Relaxed structures: R-3c Ba3W2O9(01-12) on P-3m1 Mg3Nb6O11(11-20)

1 cell of Ba3W2O9(01-12) on 1 of Mg3Nb6O11(11-20), with [01-1-1] along [0001]; the film is strained by +3.4% and +0.1% in the plane and −1.0% along its normal. The learned potential PET-MAD placed the film on the substrate, for up to three pairs of terminations. DFT then relaxed up to 6 Å on each side of the interface, with the rest of the substrate held and the rest of the film rigid, and the same atoms of each slab alone.

The strained slab of R-3c Ba3W2O9(01-12) alone (24 Ba, 72 O and 16 W atoms), relaxed in r2SCAN+rVV10:
112
Lattice="7.4452 0 0 0 10.4464 0 0 0 34.56" pbc="T T F"
O 7.252 4.343 6.623
O 3.529 7.417 6.622
O 1.017 1.724 7.405
O 4.739 10.036 7.407
Ba 4.703 5.017 7.622
Ba 0.98 6.742 7.621
W 0.416 3.304 7.958
W 4.138 8.455 7.958
O 5.75 7.576 8.25
O 2.027 4.184 8.25
O 6.002 2.64 8.389
O 2.278 9.119 8.39
Ba 3.191 1.369 9.191
Ba 6.914 10.39 9.189
O 6.983 4.827 9.279
O 3.261 6.933 9.278
O 0.561 2.573 9.95
O 4.282 9.186 9.951
O 4.496 4.109 10.102
O 0.773 7.649 10.101
W 6.107 3.309 10.357
W 2.384 8.449 10.357
O 5.628 1.623 10.883
O 1.904 10.135 10.884
Ba 1.824 4.946 10.971
Ba 5.547 6.813 10.97
O 6.731 4.058 11.879
O 3.008 7.699 11.878
O 2.95 2.429 11.966
O 6.673 9.325 11.963
Ba 0.397 1.562 12.822
Ba 4.124 10.195 12.819
O 4.065 4.904 12.855
O 0.343 6.854 12.856
W 3.585 3.257 13.452
W 7.306 8.501 13.451
O 5.173 2.433 13.731
O 1.449 9.324 13.73
O 1.666 4.001 13.799
O 5.384 7.759 13.798
O 2.663 1.778 14.595
Ba 6.389 5.079 14.593
Ba 2.664 6.679 14.592
O 6.388 9.979 14.59
O 3.667 3.997 15.386
O 7.389 7.76 15.39
O 0.155 2.436 15.453
O 3.882 9.328 15.459
W 1.746 3.255 15.734
W 5.468 8.501 15.735
O 1.268 4.904 16.329
O 4.982 6.856 16.332
Ba 4.931 1.562 16.365
Ba 1.209 10.194 16.366
O 2.395 2.458 17.23
O 6.118 9.304 17.226
O 6.081 4.081 17.332
O 2.358 7.679 17.331
O 7.212 1.63 18.23
Ba 3.548 4.972 18.192
Ba 7.266 6.785 18.195
O 3.489 10.127 18.228
W 6.73 3.278 18.825
W 3.009 8.48 18.825
O 0.873 4.101 19.104
O 4.597 7.656 19.104
O 4.808 2.535 19.171
O 1.09 9.224 19.172
Ba 2.088 1.456 19.965
O 5.812 4.756 19.963
O 2.087 7.002 19.968
Ba 5.813 10.302 19.966
O 6.813 2.537 20.763
O 3.306 4.105 20.832
O 7.024 7.659 20.826
O 3.091 9.22 20.76
W 4.892 3.278 21.109
W 1.17 8.478 21.107
O 4.406 1.633 21.706
Ba 0.633 4.97 21.739
Ba 4.355 6.786 21.738
O 0.692 10.127 21.702
O 5.542 4.081 22.599
O 1.819 7.681 22.603
O 1.745 2.483 22.685
O 5.467 9.281 22.684
Ba 6.652 1.598 23.611
Ba 2.93 10.166 23.608
O 2.85 4.916 23.68
O 6.572 6.848 23.682
W 2.368 3.231 24.208
W 6.09 8.535 24.207
O 3.976 2.422 24.465
O 0.253 9.342 24.463
O 0.478 3.963 24.618
O 4.197 7.802 24.618
O 1.476 1.714 25.287
O 5.202 10.05 25.283
Ba 5.291 5.189 25.398
Ba 1.565 6.573 25.398
O 2.48 3.889 26.182
O 6.201 7.876 26.184
O 6.435 2.362 26.335
O 2.716 9.407 26.335
W 0.615 3.225 26.607
W 4.337 8.537 26.607
Ba 3.789 1.528 26.933
Ba 0.064 10.237 26.931
O 0.014 4.824 27.125
O 3.728 6.941 27.126
O 1.233 2.178 27.937
O 4.957 9.588 27.933

The interface (24 Ba, 24 Mg, 48 Nb, 160 O and 16 W atoms), relaxed in r2SCAN+rVV10:
272
Lattice="7.4452 0 0 0 10.4464 0 0 0 60.48" pbc="T T F"
O 3.36 2.787 7.297
O 1.519 9.88 7.33
O 5.851 6.064 7.52
Nb 2.561 0.895 7.725
Nb 4.476 4.547 7.73
O 1.063 1.83 8.708
O 6.064 3.672 8.731
Mg 0.649 8.715 8.697
Mg 7.358 5.335 8.813
O 1.22 6.824 8.827
O 3.892 0.141 8.89
O 6.133 8.717 8.949
Mg 6.628 1.854 8.975
Nb 5.04 6.979 9.042
Nb 2.539 3.366 9.129
Nb 2.537 6.091 10.048
O 1.142 4.41 10.139
Nb 4.819 4.478 10.339
O 3.629 7.898 10.261
Nb 2.508 0.838 10.437
O 6.176 6.076 10.356
Nb 4.882 9.645 10.445
O 1.285 9.654 10.437
O 6.153 0.839 10.51
O 3.724 2.655 10.537
O 1.466 6.941 11.813
Nb 4.865 1.597 11.948
O 1.283 1.658 11.875
Mg 0.563 3.521 11.887
O 6.056 3.477 11.873
O 3.673 5.275 11.877
Mg 6.956 7.014 11.942
O 6.172 8.821 11.892
Nb 2.594 8.85 11.87
Mg 0.002 10.436 11.889
Nb 2.581 0.807 13.287
O 6.161 0.816 13.302
O 1.284 9.631 13.302
Nb 4.864 9.64 13.287
O 3.723 2.612 13.397
O 3.723 7.835 13.397
O 1.284 4.408 13.492
Nb 4.864 4.416 13.508
Nb 2.581 6.03 13.508
O 6.161 6.039 13.492
O 3.723 0 14.905
O 1.393 1.741 14.905
Mg 6.878 1.741 14.905
Nb 2.581 3.61 14.905
O 6.161 3.592 14.905
Mg 0 5.223 14.905
Nb 4.864 6.837 14.905
O 1.284 6.854 14.905
Mg 0.567 8.705 14.905
O 6.053 8.705 14.905
O 1.284 4.408 16.318
Nb 4.864 4.416 16.303
Nb 2.581 6.03 16.303
O 6.161 6.039 16.318
O 3.723 2.612 16.413
O 3.723 7.835 16.413
Nb 2.581 0.807 16.523
O 6.161 0.816 16.508
O 1.284 9.631 16.508
Nb 4.864 9.64 16.523
Mg 0 0 17.921
O 1.284 1.631 17.921
Nb 4.864 1.614 17.921
Mg 0.567 3.482 17.921
O 6.053 3.482 17.921
O 3.723 5.223 17.921
O 1.393 6.964 17.921
Mg 6.878 6.964 17.921
Nb 2.581 8.833 17.921
O 6.161 8.815 17.921
Nb 2.581 0.807 19.318
O 6.161 0.816 19.333
O 1.284 9.631 19.333
Nb 4.864 9.64 19.318
O 3.723 2.612 19.428
O 3.723 7.835 19.428
O 1.284 4.408 19.524
Nb 4.864 4.416 19.539
Nb 2.581 6.03 19.539
O 6.161 6.039 19.524
O 3.723 0 20.936
O 1.393 1.741 20.936
Mg 6.878 1.741 20.936
Nb 2.581 3.61 20.936
O 6.161 3.592 20.936
Mg 0 5.223 20.936
Nb 4.864 6.837 20.936
O 1.284 6.854 20.936
Mg 0.567 8.705 20.936
O 6.053 8.705 20.936
O 1.284 4.408 22.349
Nb 4.864 4.416 22.334
Nb 2.581 6.03 22.334
O 6.161 6.039 22.349
O 3.723 2.612 22.444
O 3.723 7.835 22.444
O 6.161 0.816 22.539
O 1.284 9.631 22.539
Nb 2.581 0.807 22.554
Nb 4.864 9.64 22.554
Mg 0 0 23.952
O 1.284 1.631 23.952
Nb 4.864 1.614 23.952
Mg 0.567 3.482 23.952
O 6.053 3.482 23.952
O 3.723 5.223 23.952
O 1.393 6.964 23.952
Mg 6.878 6.964 23.952
Nb 2.581 8.833 23.952
O 6.161 8.815 23.952
Nb 2.581 0.807 25.349
Nb 4.864 9.64 25.349
O 6.161 0.816 25.364
O 1.284 9.631 25.364
O 3.723 2.612 25.46
O 3.723 7.835 25.46
O 1.284 4.408 25.555
Nb 4.864 4.416 25.57
Nb 2.581 6.03 25.57
O 6.161 6.039 25.555
O 1.272 6.865 26.924
O 6.061 8.695 26.905
O 3.68 0.025 26.975
O 1.421 1.735 27.015
Mg 6.886 1.754 26.97
Nb 2.591 3.605 26.958
O 6.136 3.596 26.972
Mg 7.431 5.219 26.952
Nb 4.876 6.829 26.963
Mg 0.589 8.728 27.012
O 1.279 4.432 28.31
Nb 2.575 6.05 28.317
Nb 4.845 4.403 28.449
O 6.157 6.004 28.42
O 3.701 7.835 28.448
O 6.153 0.756 28.521
O 3.703 2.627 28.497
Nb 4.84 9.622 28.49
O 1.365 9.623 28.634
Nb 2.567 0.863 28.738
O 6.262 8.684 29.676
O 6.083 3.297 29.834
Mg 0.577 3.439 29.803
O 1.357 7.014 29.893
Mg 0.04 10.403 29.912
O 1.221 1.591 30.05
Nb 4.888 1.557 29.952
O 3.628 5.239 29.958
Nb 2.7 8.807 30.028
Mg 6.864 6.824 30.068
O 5.965 0.494 31.264
O 1.074 4.62 31.344
Nb 2.341 6.026 31.292
Nb 5.228 9.012 31.33
O 3.758 7.63 31.468
O 1.156 9.352 31.476
O 4.152 2.55 31.726
O 6.433 7.32 31.963
Ba 7.135 2.251 32.636
Ba 2.937 0.335 32.824
O 1.485 7.084 32.793
O 3.295 5.128 32.86
W 0.192 8.613 32.958
W 3.824 3.424 33.284
O 5.717 9.318 33.316
O 2.132 2.725 33.634
O 5.636 4.149 33.681
O 0.65 10.21 34.101
Ba 4.7 6.914 34.285
O 4.592 1.938 34.402
Ba 0.924 5.13 34.5
O 7.223 7.706 34.833
O 3.181 9.242 34.868
O 7.06 2.577 35.318
O 3.655 4.141 35.286
W 1.532 8.576 35.274
W 5.497 3.451 35.656
Ba 5.926 10.344 35.858
O 2.103 6.97 35.978
Ba 2.27 1.715 36.235
O 6.023 5.077 36.224
O 0.907 9.506 36.727
O 4.853 2.574 37.091
O 1.192 4.284 37.121
O 4.873 7.89 37.105
O 0.034 1.848 38.007
Ba 3.698 5.189 37.969
Ba 7.425 7.003 37.972
O 3.757 10.344 38.006
W 0.516 3.495 38.602
W 4.237 8.697 38.602
O 2.438 2.753 38.948
O 6.373 4.318 38.881
O 2.649 7.873 38.881
O 6.156 9.441 38.95
Ba 1.433 0.073 39.743
Ba 5.158 1.673 39.743
O 1.434 4.973 39.741
O 5.159 7.219 39.745
O 0.433 2.754 40.54
O 4.155 9.438 40.537
O 3.94 4.322 40.609
O 0.222 7.877 40.603
W 2.354 3.495 40.886
W 6.076 8.696 40.884
O 2.84 1.85 41.483
Ba 6.613 5.188 41.516
Ba 2.891 7.003 41.516
O 6.554 10.344 41.479
O 1.704 4.299 42.376
O 5.427 7.898 42.38
O 5.464 2.673 42.482
O 1.741 9.521 42.483
Ba 0.556 1.779 43.345
Ba 4.274 10.412 43.343
O 4.333 5.121 43.379
O 0.61 7.071 43.38
W 4.813 3.474 43.975
W 1.093 8.719 43.975
O 3.225 2.65 44.255
O 6.732 4.218 44.323
O 3.014 7.976 44.322
O 6.949 9.541 44.254
O 5.735 1.996 45.119
Ba 2.009 5.296 45.117
Ba 5.734 6.896 45.116
O 2.01 10.197 45.114
O 4.731 4.215 45.91
O 1.009 7.977 45.913
O 0.798 2.654 45.976
O 4.516 9.546 45.983
W 6.652 3.472 46.258
W 2.93 8.718 46.259
Ba 3.467 1.78 46.889
O 7.13 5.121 46.853
O 3.416 7.073 46.856
Ba 7.189 10.411 46.89
O 2.28 9.522 47.749
O 6.003 2.675 47.754
O 2.355 4.276 47.835
O 6.078 7.923 47.836
O 1.251 1.843 48.833
Ba 4.892 5.161 48.759
Ba 1.17 7.038 48.761
O 4.972 10.357 48.831
W 1.732 3.53 49.358
W 5.454 8.671 49.359
O 0.124 4.336 49.614
O 3.846 7.863 49.616
O 3.625 2.796 49.769
O 7.344 9.404 49.769
O 2.62 5.044 50.434
O 6.346 7.155 50.437
Ba 2.531 0.183 50.548
Ba 6.257 1.567 50.548
O 1.621 2.87 51.334
O 5.342 9.329 51.332
O 5.107 4.401 51.486
O 1.388 7.803 51.486
W 3.485 3.532 51.758
W 7.207 8.666 51.757
Ba 0.313 5.231 52.082
Ba 4.033 6.969 52.084
O 4.094 1.935 52.276
O 0.363 10.265 52.275
O 2.866 4.582 53.084
O 6.589 7.619 53.088
